Relaxed crystal structures

K2Li14Zr3O14 (Immm), relaxed in r2SCAN:
{"group": "Immm", "cell": {"a": 7.25, "b": 7.772, "c": 12.469}, "sites": [["K", "4e", 0.2621, 0, 0], ["Li", "4g", 0, 0.3459, 0], ["Li", "8l", 0, 0.3581, 0.2707], ["Li", "16o", 0.2274, 0.3411, 0.1354], ["Zr", "2c", 0.5, 0.5, 0], ["Zr", "4i", 0, 0, 0.2277], ["O", "4f", 0.212, 0.5, 0], ["O", "8l", 0, 0.1799, 0.3721], ["O", "8l", 0, 0.2092, 0.129], ["O", "8m", 0.2863, 0, 0.2454]]}

Li4ZrTiO6 (C2), relaxed in r2SCAN:
{"group": "C2", "cell": {"a": 5.229, "b": 9.084, "c": 5.127, "beta": 109.43}, "sites": [["Zr", "2a", 0, 0.167, 0], ["Ti", "2a", 0, 0.8323, 0], ["Li", "2a", 0, 0.5008, 0], ["Li", "2b", 0, -0.0218, 0.5], ["Li", "2b", 0, 0.666, 0.5], ["Li", "2b", 0, 0.3513, 0.5], ["O", "4c", 0.2226, 0.9943, 0.2353], ["O", "4c", 0.2635, 0.3292, 0.2291], ["O", "4c", 0.2384, 0.6842, 0.2298]]}

Li6ZrWO8 (P2), relaxed in r2SCAN:
{"group": "P2", "cell": {"a": 5.08, "b": 6.12, "c": 5.12, "beta": 107.88}, "sites": [["Zr", "1a", 0, 0.135, 0], ["W", "1b", 0, 0.8237, 0.5], ["Li", "1a", 0, 0.5964, 0], ["Li", "1b", 0, 0.3534, 0.5], ["Li", "1c", 0.5, 0.4114, 0], ["Li", "1c", 0.5, 0.8533, 0], ["Li", "1d", 0.5, 0.5588, 0.5], ["Li", "1d", 0.5, 0.1266, 0.5], ["O", "2e", 0.253, 0.3496, 0.2349], ["O", "2e", 0.2258, 0.0683, 0.7294], ["O", "2e", 0.2226, 0.8549, 0.261], ["O", "2e", 0.2339, 0.621, 0.7264]]}

Li4ZrTiO6 (C2), relaxed in r2SCAN:
{"group": "C2", "cell": {"a": 5.249, "b": 8.817, "c": 5.207, "beta": 111.89}, "sites": [["Zr", "2a", 0, 0.091, 0], ["Ti", "2b", 0, 0.9094, 0.5], ["Li", "2a", 0, 0.4217, 0], ["Li", "2a", 0, 0.7483, 0], ["Li", "2b", 0, 0.5779, 0.5], ["Li", "2b", 0, 0.2616, 0.5], ["O", "4c", 0.2593, 0.2543, 0.2545], ["O", "4c", 0.7709, 0.0691, 0.2492], ["O", "4c", 0.2243, 0.9196, 0.2713]]}

Li4ZrTiO6 (P2/c), relaxed in r2SCAN:
{"group": "P2/n", "cell": {"a": 5.241, "b": 8.828, "c": 5.218, "beta": 111.86}, "sites": [["Zr", "2e", 0.75, 0.8345, 0.75], ["Ti", "2f", 0.75, 0.6538, 0.25], ["Li", "2e", 0.75, 0.179, 0.75], ["Li", "2e", 0.75, 0.4895, 0.75], ["Li", "2f", 0.75, 0.3357, 0.25], ["Li", "2f", 0.75, -0.0009, 0.25], ["O", "2a", 0, 0, 0], ["O", "2b", 0, 0.5, 0.5], ["O", "4g", 0.5207, 0.8162, 1.0012], ["O", "4g", 0.974, 0.6665, 0.024]]}

Li4ZrTiO6 (C2/m), relaxed in r2SCAN:
{"group": "C2/m", "cell": {"a": 5.073, "b": 9.054, "c": 5.051, "beta": 106.34}, "sites": [["Zr", "2a", 0, 0, 0], ["Ti", "2d", 0, 0.5, 0.5], ["Li", "4g", 0, 0.3367, 0], ["Li", "4h", 0, 0.8196, 0.5], ["O", "4i", 0.2592, 0, 0.744], ["O", "8j", 0.2637, 0.1505, 0.2605]]}
